Relaxed surfaces of La7Mo7O30 (R-3)

Miller indices refer to the conventional cell with roughly a = 17.3 Å, c = 6.9 Å. A slab's termination, or an adsorbate's site, needn't be the most stable one. Unless it was free, the lattice is the bulk crystal's, which may come from another functional.

A (12-32) slab with O added as an adsorbate (21 La, 21 Mo and 91 O atoms, net moment 7 μB), relaxed in r2SCAN+U with the first 38 atoms held:
133
Lattice="10.8743 0 0 -2.8957 18.183 0 0 0 25.9865" pbc="T T F"
O 3.153 2.539 6.5
O -0.531 4.531 6.957
O 6.984 7.249 7.216
O 2.259 0.078 7.54
O 4.955 10.444 7.767
O 1.008 12.07 7.847
O 0.685 2.27 7.879
O 5.634 17.311 7.872
Mo 3 1.749 7.989
O 7.728 13.43 8.008
O -1.004 15.053 8.004
O 0.464 9.315 8.08
O 4.642 0.996 8.245
O 9.596 7.101 8.214
O 4.311 7.354 8.224
Mo -0.506 3.57 8.352
O 4.491 14.816 8.42
La 7.107 11.085 8.531
O 8.602 3.124 8.571
Mo 7.921 7.366 8.631
La 3.409 12.559 8.594
La 0.806 16.776 8.734
Mo 4.067 9.096 8.829
La 0.042 0.176 9.01
La 7.01 1.327 8.966
Mo 0.458 10.844 8.969
Mo 8.461 14.665 8.99
O 3.192 3.334 9.111
O 2.576 10.434 9.229
Mo 4.922 16.33 9.209
La 4.539 5.308 9.307
O -1.318 11.193 9.264
O 3.274 17.12 9.315
O 5.606 12.477 9.443
La 0.75 7.233 9.46
O 7.602 8.913 9.541
O 0.092 4.737 9.609
O 7.114 15.827 9.574
O 7.27 6.111 9.756
O 1.776 14.34 9.924
O 2.19 1.039 9.976
O -1.256 16.668 9.966
O 8.674 0.277 10.076
O 6.136 3.577 10.223
O 10.456 2.191 10.417
O 2.857 8.104 10.367
O 4.926 9.99 10.456
O -2.058 13.903 10.538
O 0.891 11.841 10.641
O 0.261 9.344 10.81
O 2.514 5.567 10.901
O 6.025 1.077 10.975
O 3.473 12.628 10.952
O 4.999 16.027 11.036
O 7.238 11.238 11.068
O 1.033 17.146 11.147
La 1.759 3.026 11.192
O -0.941 6.985 11.163
O 4.91 6.646 11.273
Mo 5.506 11.981 11.255
La 8.459 4.866 11.513
Mo 1.818 13.572 11.53
Mo -0.704 17.724 11.509
O 7.972 17.915 11.55
Mo 9.462 1.151 11.728
La 2.635 10.188 11.688
La -1.389 11.87 11.662
La 6.426 8.647 11.822
Mo 5.817 2.697 11.853
O 8.05 2.594 11.968
O 4.096 3.259 12.005
Mo 3.231 6.841 12.007
O 0.16 13.796 12.234
La 7.062 15.708 12.226
Mo -0.532 8.441 12.262
O 5.881 13.518 12.286
O 8.662 9.278 12.512
La 3.277 17.289 12.452
O 2.122 1.035 12.568
O 1.644 7.816 12.576
O 2.534 14.801 12.677
O 8.428 0.1 12.839
O 4.793 11.186 12.809
O 4.224 8.582 12.92
O -0.56 4.724 13.02
O 6.383 3.972 13.122
O 7.405 6.548 13.062
O 2.137 12.21 13.075
O -1.076 16.625 13.111
O 10.397 1.97 13.221
O 5.607 1.504 13.346
O -0.219 10.663 13.378
O 8.55 13.528 13.381
O 3.312 6.021 13.571
O 1.889 3.518 13.874
O 4.928 15.771 13.899
O -0.508 7.871 14.001
La 4.383 13.379 14.04
La 0.281 15.204 14.174
O 6.403 9.44 14.267
O 2.546 9.997 14.258
O 7.354 16.615 14.389
O 1.667 17.128 14.382
La 0.743 0.496 14.457
La 4.304 3.578 14.49
Mo 0.342 4.202 14.478
La 7.973 2.127 14.571
Mo 4.634 9.705 14.573
Mo 1.112 11.247 14.617
Mo 7.246 5.996 14.798
La 1.718 7.86 15.024
La 8.913 9.45 15.023
O 4.022 18.048 15.031
O 8.304 4.623 15.067
Mo 8.21 13.408 15.123
O 3.337 1.303 15.218
Mo 5.655 17.02 15.17
O 5.625 5.545 15.317
O 6.488 13.688 15.331
O 0.841 5.632 15.407
O 4.551 11.262 15.404
O 0.951 12.784 15.424
Mo 4.927 0.465 15.517
O 9.392 0.504 15.513
O -0.351 3.06 15.596
O 8.598 11.745 15.616
O 4.13 8.496 15.723
O 0.396 9.774 15.732
O 5.792 2.146 15.784
O 7.854 7.348 15.759
O -1.543 14.592 15.806
O 5.576 16.222 16.649
O 1.871 17.969 17.049

A (12-32) slab with O added as an adsorbate (21 La, 21 Mo and 91 O atoms, net moment 7 μB), relaxed in r2SCAN+U with the first 38 atoms held:
133
Lattice="10.8743 0 0 -2.8957 18.183 0 0 0 25.9865" pbc="T T F"
O 3.153 2.539 6.5
O -0.531 4.531 6.957
O 6.984 7.249 7.216
O 2.259 0.078 7.54
O 4.955 10.444 7.767
O 1.008 12.07 7.847
O 0.685 2.27 7.879
O 5.634 17.311 7.872
Mo 3 1.749 7.989
O 7.728 13.43 8.008
O -1.004 15.053 8.004
O 0.464 9.315 8.08
O 4.642 0.996 8.245
O 9.596 7.101 8.214
O 4.311 7.354 8.224
Mo -0.506 3.57 8.352
O 4.491 14.816 8.42
La 7.107 11.085 8.531
O 8.602 3.124 8.571
Mo 7.921 7.366 8.631
La 3.409 12.559 8.594
La 0.806 16.776 8.734
Mo 4.067 9.096 8.829
La 0.042 0.176 9.01
La 7.01 1.327 8.966
Mo 0.458 10.844 8.969
Mo 8.461 14.665 8.99
O 3.192 3.334 9.111
O 2.576 10.434 9.229
Mo 4.922 16.33 9.209
La 4.539 5.308 9.307
O -1.318 11.193 9.264
O 3.274 17.12 9.315
O 5.606 12.477 9.443
La 0.75 7.233 9.46
O 7.602 8.913 9.541
O 0.092 4.737 9.609
O 7.114 15.827 9.574
O 7.266 6.11 9.755
O 1.782 14.337 9.92
O 2.234 1.009 9.983
O -1.264 16.657 9.959
O 8.664 0.292 10.139
O 6.109 3.568 10.188
O 10.519 2.173 10.332
O 2.858 8.101 10.367
O 4.929 9.984 10.457
O -2.062 13.898 10.537
O 0.89 11.833 10.641
O 0.257 9.335 10.809
O 5.961 1.062 10.949
O 2.507 5.564 10.906
O 3.471 12.621 10.951
O 5.008 16.029 11.029
O 7.239 11.235 11.066
La 1.732 3.013 11.167
O -0.938 6.971 11.163
O 1.015 17.124 11.168
O 4.907 6.636 11.278
Mo 5.508 11.975 11.257
La 8.471 4.845 11.468
Mo 1.822 13.571 11.528
Mo -0.702 17.726 11.504
O 7.948 17.888 11.563
Mo 9.446 1.152 11.719
La 2.634 10.184 11.689
La -1.387 11.865 11.662
O 8.013 2.543 11.825
Mo 5.802 2.683 11.818
La 6.422 8.628 11.82
O 4.093 3.261 11.998
Mo 3.225 6.835 12.009
O 0.159 13.792 12.221
La 7.074 15.697 12.234
Mo -0.536 8.433 12.261
O 5.88 13.508 12.289
O 8.656 9.262 12.512
La 3.302 17.296 12.482
O 2.07 1.033 12.578
O 1.643 7.817 12.577
O 2.536 14.794 12.675
O 4.79 11.18 12.811
O 8.346 0.109 12.934
O 4.223 8.579 12.919
O -0.565 4.66 13.001
O 7.426 6.509 13.04
O 10.364 1.911 13.121
O 6.42 3.931 13.092
O 2.131 12.206 13.076
O -1.09 16.626 13.122
O 5.597 1.501 13.341
O -0.218 10.643 13.369
O 8.559 13.529 13.384
O 3.307 6.027 13.579
O 1.9 3.554 13.839
O 4.92 15.745 13.909
O -0.508 7.858 13.997
La 4.383 13.367 14.046
La 0.266 15.185 14.164
O 6.405 9.425 14.263
O 2.547 9.997 14.263
O 7.353 16.595 14.402
O 1.644 17.107 14.397
La 0.737 0.436 14.464
La 4.303 3.547 14.471
Mo 0.359 4.211 14.471
La 7.886 2.056 14.552
Mo 4.638 9.696 14.572
Mo 1.104 11.238 14.613
Mo 7.272 5.95 14.775
O 8.331 4.578 15.048
La 1.719 7.86 15.025
La 8.907 9.428 15.021
Mo 8.213 13.395 15.126
O 3.977 18.013 15.095
O 3.291 1.271 15.213
Mo 5.641 17.013 15.164
O 5.648 5.493 15.285
O 6.492 13.67 15.336
O 0.816 5.638 15.422
O 4.561 11.25 15.408
O 0.933 12.773 15.421
Mo 4.876 0.429 15.543
O 9.382 0.498 15.499
O -0.282 2.993 15.534
O 8.602 11.729 15.608
O 7.866 7.308 15.736
O 4.131 8.486 15.72
O 0.391 9.764 15.729
O 5.742 2.112 15.801
O -1.544 14.579 15.815
O 5.581 16.216 16.644
O 1.786 17.941 17.074

A (12-32) slab (21 La, 21 Mo and 90 O atoms, net moment 7 μB), relaxed in r2SCAN+U with the first 38 atoms held:
132
Lattice="10.8743 0 0 -2.8957 18.183 0 0 0 25.9865" pbc="T T F"
O 3.153 2.539 6.5
O -0.531 4.531 6.957
O 6.984 7.249 7.216
O 2.259 0.078 7.54
O 4.955 10.444 7.767
O 1.008 12.07 7.847
O 0.685 2.27 7.879
O 5.634 17.311 7.872
Mo 3 1.749 7.989
O 7.728 13.43 8.008
O -1.004 15.053 8.004
O 0.464 9.315 8.08
O 4.642 0.996 8.245
O 9.596 7.101 8.214
O 4.311 7.354 8.224
Mo -0.506 3.57 8.352
O 4.491 14.816 8.42
La 7.107 11.085 8.531
O 8.602 3.124 8.571
Mo 7.921 7.366 8.631
La 3.409 12.559 8.594
La 0.806 16.776 8.734
Mo 4.067 9.096 8.829
La 0.042 0.176 9.01
La 7.01 1.327 8.966
Mo 0.458 10.844 8.969
Mo 8.461 14.665 8.99
O 3.192 3.334 9.111
O 2.576 10.434 9.229
Mo 4.922 16.33 9.209
La 4.539 5.308 9.307
O -1.318 11.193 9.264
O 3.274 17.12 9.315
O 5.606 12.477 9.443
La 0.75 7.233 9.46
O 7.602 8.913 9.541
O 0.092 4.737 9.609
O 7.114 15.827 9.574
O 7.268 6.109 9.751
O 1.767 14.339 9.931
O 2.18 1.046 9.961
O -1.245 16.68 9.954
O 8.678 0.295 10.069
O 6.153 3.599 10.243
O 2.857 8.101 10.368
O 10.45 2.216 10.455
O 4.924 9.985 10.454
O -2.005 13.887 10.509
O 0.889 11.838 10.645
O 0.254 9.338 10.812
O 2.517 5.569 10.882
O 5.977 1.084 10.964
O 3.474 12.635 10.957
O 4.988 16.036 11.04
O 7.238 11.241 11.067
O 1.032 17.134 11.146
La 1.768 3.052 11.161
O -0.934 6.964 11.165
O 4.909 6.629 11.28
Mo 5.511 11.997 11.261
La 8.476 4.844 11.476
Mo 1.807 13.564 11.533
Mo -0.702 17.711 11.486
O 7.979 17.92 11.522
Mo 9.473 1.138 11.745
La 2.642 10.188 11.686
La -1.397 11.881 11.663
Mo 5.799 2.691 11.847
La 6.415 8.642 11.82
O 8.041 2.579 11.972
O 4.086 3.261 12.018
Mo 3.229 6.841 12.009
O 0.154 13.801 12.243
Mo -0.543 8.433 12.257
O 5.895 13.529 12.289
La 6.964 15.839 12.371
O 2.153 1.07 12.518
O 8.651 9.263 12.51
La 3.27 17.265 12.497
O 1.63 7.805 12.569
O 2.522 14.791 12.69
O 8.39 0.078 12.801
O 4.796 11.18 12.805
O 4.21 8.557 12.91
O -0.584 4.621 13.025
O 7.418 6.516 13.04
O 2.121 12.193 13.074
O -1.056 16.684 13.125
O 6.386 3.925 13.161
O 5.641 1.483 13.343
O 10.331 1.871 13.33
O -0.248 10.663 13.393
O 8.55 13.535 13.401
O 3.268 5.996 13.567
O 4.918 15.753 13.905
O 1.809 3.408 13.964
O -0.519 7.855 13.995
La 4.388 13.411 14.033
O 2.534 9.972 14.25
La 0.297 15.212 14.184
O 6.383 9.418 14.264
O 1.65 17.114 14.438
La 1.016 0.601 14.452
La 7.866 2.145 14.487
La 4.278 3.571 14.52
Mo 0.25 4.102 14.527
O 7.393 16.988 14.489
Mo 4.617 9.697 14.577
Mo 1.105 11.232 14.616
Mo 7.265 5.982 14.781
La 1.688 7.822 15.008
La 8.908 9.452 15.019
O 8.322 4.603 15.062
Mo 8.218 13.415 15.141
O 3.995 18.155 15.081
O 3.393 1.311 15.197
O 5.639 5.556 15.297
O 6.51 13.787 15.343
Mo 5.651 16.984 15.331
O 0.752 5.552 15.414
O 4.548 11.252 15.405
O 0.952 12.762 15.433
Mo 5.026 0.474 15.555
O 8.554 11.742 15.64
O -0.434 2.929 15.651
O 7.874 7.339 15.734
O 4.108 8.483 15.72
O 0.391 9.748 15.727
O 5.773 2.249 15.79
O -1.519 14.591 15.811
O 5.676 16.567 16.965
O 1.941 18.03 17.102

A (12-32) slab with O2H added as an adsorbate (1 H, 21 La, 21 Mo and 92 O atoms, net moment 8 μB), relaxed in r2SCAN+U with the first 38 atoms held:
135
Lattice="10.8743 0 0 -2.8957 18.183 0 0 0 25.9865" pbc="T T F"
O 3.153 2.539 6.5
O -0.531 4.531 6.957
O 6.984 7.249 7.216
O 2.259 0.078 7.54
O 4.955 10.444 7.767
O 1.008 12.07 7.847
O 0.685 2.27 7.879
O 5.634 17.311 7.872
Mo 3 1.749 7.989
O 7.728 13.43 8.008
O -1.004 15.053 8.004
O 0.464 9.315 8.08
O 4.642 0.996 8.245
O 9.596 7.101 8.214
O 4.311 7.354 8.224
Mo -0.506 3.57 8.352
O 4.491 14.816 8.42
La 7.107 11.085 8.531
O 8.602 3.124 8.571
Mo 7.921 7.366 8.631
La 3.409 12.559 8.594
La 0.806 16.776 8.734
Mo 4.067 9.096 8.829
La 0.042 0.176 9.01
La 7.01 1.327 8.966
Mo 0.458 10.844 8.969
Mo 8.461 14.665 8.99
O 3.192 3.334 9.111
O 2.576 10.434 9.229
Mo 4.922 16.33 9.209
La 4.539 5.308 9.307
O -1.318 11.193 9.264
O 3.274 17.12 9.315
O 5.606 12.477 9.443
La 0.75 7.233 9.46
O 7.602 8.913 9.541
O 0.092 4.737 9.609
O 7.114 15.827 9.574
O 7.285 6.089 9.738
O 2.197 1.002 9.981
O 1.738 14.396 9.966
O -1.208 16.664 9.993
O 8.626 0.221 10.118
O 6.124 3.585 10.249
O 10.508 2.197 10.361
O 2.887 8.106 10.381
O 4.933 10.01 10.454
O -1.986 13.868 10.484
O 0.877 11.867 10.645
O 0.291 9.304 10.714
O 5.963 1.086 10.949
O 2.565 5.564 10.865
O 3.47 12.654 10.913
O 4.964 15.986 11.037
La 1.753 3.044 11.129
O 7.232 11.261 11.106
O -0.933 7.006 11.152
O 0.993 17.271 11.21
O 4.95 6.63 11.254
Mo 5.487 12.019 11.261
La 8.556 4.878 11.434
O -2.829 17.876 11.485
Mo 1.809 13.57 11.555
Mo -0.736 17.674 11.551
Mo 9.442 1.147 11.717
La 2.578 10.195 11.716
La -1.369 11.83 11.728
La 6.439 8.689 11.818
Mo 5.83 2.693 11.859
O 7.983 2.62 11.974
O 4.106 3.221 12.048
Mo 3.277 6.867 11.988
La 6.984 15.83 12.228
Mo -0.454 8.483 12.261
O 5.783 13.507 12.311
O 0.166 13.754 12.344
La 3.309 17.331 12.411
O 2.139 1.028 12.533
O 1.62 7.777 12.549
O 8.704 9.303 12.516
O 2.507 14.851 12.676
O 4.78 11.159 12.85
O 4.221 8.532 12.881
O 8.364 0.027 12.965
O -0.554 4.729 13.035
O 2.226 12.255 13.036
O -1.035 16.602 12.993
O 7.457 6.5 13.051
O 0.066 10.44 13.142
O 6.334 3.924 13.22
O 8.374 13.876 13.177
O 10.342 1.969 13.257
O 5.688 1.421 13.367
O 3.322 6.001 13.544
O 1.878 3.506 13.807
O -0.514 7.846 13.996
O 4.908 15.678 13.984
La 4.268 13.205 14.098
O 2.572 9.962 14.216
O 6.381 9.384 14.259
La 0.476 15.124 14.277
O 1.729 17.184 14.398
La 0.846 0.787 14.539
La 7.902 2.137 14.479
La 4.296 3.724 14.48
Mo 0.373 4.218 14.476
O 7.32 16.883 14.466
Mo 4.603 9.664 14.57
Mo 1.115 11.302 14.66
Mo 7.315 5.958 14.784
O 8.845 11.793 14.942
Mo 8.223 13.471 14.89
La 1.698 7.915 14.991
La 8.919 9.395 14.968
O 8.377 4.579 15.061
O 3.278 1.355 15.193
Mo 5.578 16.923 15.155
O 5.683 5.558 15.331
O 1.184 13.053 15.267
O 6.533 13.566 15.334
O 4.105 18.068 15.256
O 0.902 5.621 15.408
Mo 4.883 0.546 15.503
O 4.563 11.183 15.477
O -0.16 2.99 15.611
O 4.105 8.418 15.686
O 0.342 9.834 15.735
O -1.534 14.58 15.69
O 5.739 2.194 15.779
O 7.922 7.303 15.752
O 9.477 0.52 15.853
O 5.59 16.153 16.656
O 8.791 1.352 16.831
O 1.809 18.055 17.04
H 8.221 0.704 17.279

A (12-32) slab with O2H added as an adsorbate (1 H, 21 La, 21 Mo and 92 O atoms, net moment 8 μB), relaxed in r2SCAN+U with the first 38 atoms held:
135
Lattice="10.8743 0 0 -2.8957 18.183 0 0 0 25.9865" pbc="T T F"
O 3.153 2.539 6.5
O -0.531 4.531 6.957
O 6.984 7.249 7.216
O 2.259 0.078 7.54
O 4.955 10.444 7.767
O 1.008 12.07 7.847
O 0.685 2.27 7.879
O 5.634 17.311 7.872
Mo 3 1.749 7.989
O 7.728 13.43 8.008
O -1.004 15.053 8.004
O 0.464 9.315 8.08
O 4.642 0.996 8.245
O 9.596 7.101 8.214
O 4.311 7.354 8.224
Mo -0.506 3.57 8.352
O 4.491 14.816 8.42
La 7.107 11.085 8.531
O 8.602 3.124 8.571
Mo 7.921 7.366 8.631
La 3.409 12.559 8.594
La 0.806 16.776 8.734
Mo 4.067 9.096 8.829
La 0.042 0.176 9.01
La 7.01 1.327 8.966
Mo 0.458 10.844 8.969
Mo 8.461 14.665 8.99
O 3.192 3.334 9.111
O 2.576 10.434 9.229
Mo 4.922 16.33 9.209
La 4.539 5.308 9.307
O -1.318 11.193 9.264
O 3.274 17.12 9.315
O 5.606 12.477 9.443
La 0.75 7.233 9.46
O 7.602 8.913 9.541
O 0.092 4.737 9.609
O 7.114 15.827 9.574
O 7.288 6.084 9.733
O 1.774 14.345 9.921
O 2.171 1.048 9.958
O -1.257 16.676 9.976
O 8.644 0.259 10.09
O 6.16 3.6 10.3
O 2.873 8.108 10.368
O 10.448 2.176 10.471
O 4.9 10.028 10.469
O -2.024 13.879 10.506
O 0.872 11.852 10.646
O 0.272 9.304 10.737
O 5.96 1.096 10.934
O 2.583 5.567 10.853
O 3.473 12.621 10.914
O 4.99 15.994 11.039
La 1.793 3.077 11.148
O 7.214 11.246 11.096
O 1.018 17.167 11.141
O 4.956 6.643 11.24
O -0.947 6.99 11.169
Mo 5.472 12.032 11.264
La 8.499 4.919 11.494
Mo 1.791 13.565 11.533
Mo -0.734 17.724 11.514
O 7.956 17.891 11.53
Mo 9.439 1.133 11.748
La 2.582 10.192 11.711
La -1.384 11.821 11.699
La 6.417 8.713 11.823
Mo 5.836 2.683 11.89
O 8.057 2.593 11.975
Mo 3.287 6.881 12
O 4.114 3.201 12.081
La 7.036 15.771 12.224
Mo -0.48 8.477 12.271
O 5.786 13.491 12.313
O 0.141 13.794 12.264
La 3.228 17.29 12.313
O 2.086 1.086 12.523
O 1.616 7.758 12.548
O 8.678 9.291 12.515
O 2.501 14.839 12.645
O 8.393 0.03 12.824
O 4.202 8.513 12.876
O 4.753 11.154 12.888
O 2.186 12.261 13.021
O -0.58 4.687 13.066
O 7.426 6.53 13.092
O 6.382 3.92 13.217
O -0.026 10.466 13.194
O 8.415 13.739 13.231
O -1.061 16.728 13.169
O 5.76 1.4 13.348
O 10.293 1.866 13.328
O 3.337 5.963 13.524
O 1.877 3.494 13.862
O -0.523 7.846 14.003
O 4.834 15.692 13.975
La 4.207 13.21 14.103
O 2.552 9.979 14.204
La 0.383 15.194 14.2
O 6.355 9.406 14.267
O 7.256 16.819 14.448
O 1.781 17.191 14.371
La 0.916 0.611 14.474
La 4.292 3.731 14.507
Mo 0.373 4.229 14.511
La 7.991 2.182 14.554
Mo 4.586 9.713 14.578
Mo 1.092 11.324 14.67
Mo 7.272 6.011 14.83
La 1.689 7.936 15.007
La 8.921 9.431 14.981
Mo 8.186 13.468 14.972
O 8.312 4.626 15.13
O 3.32 1.341 15.171
O 1.148 13.067 15.247
Mo 5.539 16.876 15.179
O 4.152 18.109 15.232
O 5.635 5.598 15.347
O 8.728 11.794 15.251
O 6.476 13.652 15.308
O 0.904 5.644 15.431
Mo 4.93 0.544 15.475
O 4.536 11.215 15.509
O -0.278 3.057 15.623
O 5.769 2.215 15.749
O 4.081 8.448 15.676
O -1.579 14.628 15.707
O 7.882 7.357 15.791
O 0.341 9.839 15.75
O 9.499 0.455 15.871
O 5.511 16.112 16.683
O 8.834 1.286 16.864
O 1.878 18.057 17.016
H 8.239 0.654 17.301

A (12-32) slab (21 La, 21 Mo and 90 O atoms, net moment 9 μB), relaxed in r2SCAN+U with the first 38 atoms held:
132
Lattice="10.8743 0 0 -2.8957 18.183 0 0 0 25.9865" pbc="T T F"
O 3.153 2.539 6.5
O -0.531 4.531 6.957
O 6.984 7.249 7.216
O 2.259 0.078 7.54
O 4.955 10.444 7.767
O 1.008 12.07 7.847
O 0.685 2.27 7.879
O 5.634 17.311 7.872
Mo 3 1.749 7.989
O 7.728 13.43 8.008
O -1.004 15.053 8.004
O 0.464 9.315 8.08
O 4.642 0.996 8.245
O 9.596 7.101 8.214
O 4.311 7.354 8.224
Mo -0.506 3.57 8.352
O 4.491 14.816 8.42
La 7.107 11.085 8.531
O 8.602 3.124 8.571
Mo 7.921 7.366 8.631
La 3.409 12.559 8.594
La 0.806 16.776 8.734
Mo 4.067 9.096 8.829
La 0.042 0.176 9.01
La 7.01 1.327 8.966
Mo 0.458 10.844 8.969
Mo 8.461 14.665 8.99
O 3.192 3.334 9.111
O 2.576 10.434 9.229
Mo 4.922 16.33 9.209
La 4.539 5.308 9.307
O -1.318 11.193 9.264
O 3.274 17.12 9.315
O 5.606 12.477 9.443
La 0.75 7.233 9.46
O 7.602 8.913 9.541
O 0.092 4.737 9.609
O 7.114 15.827 9.574
O 7.283 6.091 9.739
O 2.167 1.058 9.95
O 1.746 14.36 9.933
O -1.237 16.691 9.987
O 8.672 0.286 10.07
O 6.17 3.62 10.301
O 2.876 8.106 10.383
O 4.934 9.999 10.449
O 10.459 2.203 10.477
O -1.96 13.845 10.461
O 0.276 9.29 10.714
O 0.873 11.856 10.654
O 2.575 5.573 10.838
O 5.947 1.117 10.939
O 3.471 12.659 10.918
O 4.949 15.998 11.038
La 1.797 3.103 11.124
O 7.233 11.272 11.109
O 1.035 17.181 11.147
O -0.95 6.986 11.172
O 4.951 6.616 11.262
Mo 5.486 12.015 11.263
La 8.503 4.939 11.498
Mo 1.795 13.567 11.535
Mo -0.711 17.741 11.505
O 7.988 17.917 11.545
La 2.568 10.195 11.709
La -1.378 11.844 11.738
Mo 9.472 1.158 11.759
La 6.421 8.701 11.822
Mo 5.825 2.704 11.882
O 8.073 2.608 11.987
Mo 3.282 6.879 12.001
O 4.104 3.218 12.092
Mo -0.469 8.487 12.262
O 5.799 13.533 12.317
O 0.154 13.777 12.313
La 6.899 15.91 12.311
La 3.242 17.296 12.353
O 2.129 1.143 12.488
O 1.595 7.766 12.55
O 8.688 9.309 12.51
O 8.404 0.002 12.726
O 2.495 14.853 12.653
O 4.77 11.164 12.817
O 4.192 8.499 12.878
O 2.219 12.263 13.031
O -0.58 4.621 13.095
O 7.417 6.558 13.083
O 0.051 10.436 13.137
O 6.394 3.938 13.209
O 8.419 14.063 13.185
O -0.97 16.834 13.224
O 5.8 1.435 13.352
O 10.275 1.824 13.394
O 3.266 5.951 13.523
O -0.547 7.85 14.003
O 4.835 15.751 13.989
O 1.802 3.386 14.067
La 4.259 13.297 14.051
O 6.33 9.397 14.244
O 2.56 9.957 14.202
La 0.442 15.22 14.211
La 1.087 0.656 14.45
La 7.943 2.259 14.49
La 4.282 3.682 14.541
O 1.903 17.18 14.474
Mo 0.266 4.154 14.6
Mo 4.561 9.698 14.588
Mo 1.105 11.33 14.651
O 7.278 17.112 14.679
Mo 7.241 6.051 14.825
O 8.746 11.837 14.813
Mo 8.222 13.554 14.865
La 1.651 7.909 14.986
La 8.911 9.449 14.956
O 8.298 4.68 15.133
O 3.456 1.326 15.176
O 1.127 13.059 15.241
O 7.157 0.122 15.308
O 5.606 5.621 15.324
O 6.536 13.755 15.305
Mo 5.553 16.85 15.359
O 0.78 5.597 15.479
O 4.55 11.232 15.457
Mo 5.095 0.554 15.555
O 10.393 2.993 15.695
O 4.071 8.459 15.714
O 0.319 9.848 15.722
O -1.497 14.568 15.723
O 5.813 2.318 15.767
O 7.835 7.402 15.788
O 5.502 16.364 16.982
O 1.995 18.126 17.109

A (11-20) slab with H added as an adsorbate (1 H, 7 La, 7 Mo and 30 O atoms, net moment 4 μB), relaxed in r2SCAN+U with the first 11 atoms held:
45
Lattice="6.8727 0 0 2.2909 9.8619 0 0 0 24.7878" pbc="T T F"
O 7.017 0.65 6.682
O 7.174 8.68 7.023
Mo 5.76 0.098 7.807
La 2.307 0.185 7.766
O 4.452 1.408 7.778
O 2.029 2.924 8.026
O 2.14 6.367 8.175
O 4.723 7.671 8.161
O 2.621 9.036 8.771
O 6.575 1.722 9.25
La 6.791 6.928 9.291
O 6.81 4.333 9.3
Mo 3.345 7.035 9.254
Mo 1.105 2.963 9.501
La 4.545 3.123 9.584
O 7.072 9.333 9.6
O 4.325 5.638 9.834
O 2.125 1.079 9.902
O 2.388 3.626 10.62
O 2.055 7.26 10.623
O 4.512 8.162 10.78
La 2.352 9.826 11.156
Mo 5.736 9.858 11.155
O 4.545 1.812 11.508
O 6.718 6.28 11.603
O 7.102 2.594 11.67
O 7.071 8.795 12.397
O 4.73 4.252 12.619
La 4.546 6.679 12.64
O 2.114 0.515 12.707
Mo 8.007 6.905 12.755
O 2.257 5.503 12.918
Mo 5.764 2.727 12.975
La 2.444 2.939 12.976
O 2.562 8.1 13.053
O 6.591 0.8 13.56
O 4.444 2.108 14.156
O 7.14 3.558 14.199
O 7.074 6.838 14.233
H 7.023 4.493 14.412
O 4.72 8.392 14.486
Mo 3.431 9.721 14.509
La 6.87 9.633 14.569
O 2.065 1.069 15.341
O 2.165 9.155 15.628

A (11-20) slab with H added as an adsorbate (1 H, 7 La, 7 Mo and 30 O atoms, net moment 4 μB), relaxed in r2SCAN+U with the first 11 atoms held:
45
Lattice="6.8727 0 0 2.2909 9.8619 0 0 0 24.7878" pbc="T T F"
O 7.017 0.65 6.682
O 7.174 8.68 7.023
Mo 5.76 0.098 7.807
La 2.307 0.185 7.766
O 4.452 1.408 7.778
O 2.029 2.924 8.026
O 2.14 6.367 8.175
O 4.723 7.671 8.161
O 2.621 9.036 8.771
O 6.575 1.722 9.25
La 6.791 6.928 9.291
O 6.837 4.339 9.316
Mo 3.347 7.025 9.257
Mo 1.12 2.963 9.509
O 7.057 9.326 9.597
La 4.584 3.104 9.664
O 4.327 5.628 9.817
O 2.108 1.065 9.917
O 2.416 3.622 10.626
O 2.054 7.268 10.624
O 4.557 8.102 10.793
La 6.843 0.022 11.127
Mo 5.72 9.84 11.148
O 4.59 1.707 11.505
O 7.136 2.603 11.636
O 6.772 6.185 11.644
O 4.866 4.177 12.397
O 7.059 8.72 12.36
La 4.602 6.692 12.65
O 2.185 0.524 12.802
Mo 8.022 6.891 12.758
O 2.364 5.548 12.944
La 2.431 2.956 12.971
O 2.621 8.148 13.04
Mo 5.882 2.806 13.056
O 6.452 0.878 13.435
O 7.081 3.521 14.106
O 4.451 2.297 14.172
O 7.168 6.883 14.256
Mo 3.324 9.53 14.374
O 4.766 8.338 14.519
La 6.735 9.777 14.459
O 2.183 1.1 15.328
O 8.942 9.335 15.59
H 1.95 1.239 16.252

A (11-20) slab with H added as an adsorbate (1 H, 7 La, 7 Mo and 30 O atoms, net moment 4 μB), relaxed in r2SCAN+U with the first 11 atoms held:
45
Lattice="6.8727 0 0 2.2909 9.8619 0 0 0 24.7878" pbc="T T F"
O 7.017 0.65 6.682
O 7.174 8.68 7.023
Mo 5.76 0.098 7.807
La 2.307 0.185 7.766
O 4.452 1.408 7.778
O 2.029 2.924 8.026
O 2.14 6.367 8.175
O 4.723 7.671 8.161
O 2.621 9.036 8.771
O 6.575 1.722 9.25
La 6.791 6.928 9.291
O 6.825 4.331 9.309
Mo 3.359 7.025 9.25
Mo 1.115 2.963 9.503
La 4.569 3.09 9.649
O 7.064 9.315 9.614
O 4.321 5.618 9.782
O 2.112 1.076 9.896
O 2.4 3.616 10.636
O 2.033 7.215 10.641
O 4.492 8.13 10.779
La 0.007 0.022 11.145
Mo 5.701 9.849 11.156
O 4.628 1.693 11.501
O 6.72 6.215 11.594
O 7.104 2.609 11.661
O 4.833 4.214 12.388
O 6.895 8.706 12.481
Mo 8.085 6.898 12.595
O 2.079 0.552 12.702
La 4.605 6.792 12.723
Mo 5.798 2.841 13.017
La 2.356 3.017 13.005
O 2.441 5.543 13.045
O 2.571 8.182 13.03
O 6.484 0.849 13.495
O 4.407 2.237 14.124
O 6.982 3.56 14.103
O 6.98 6.767 14.259
La 6.803 9.71 14.521
Mo 3.357 9.789 14.475
O 4.661 8.488 14.582
H 7.157 5.955 14.75
O 1.913 1.237 15.248
O 8.957 9.251 15.598
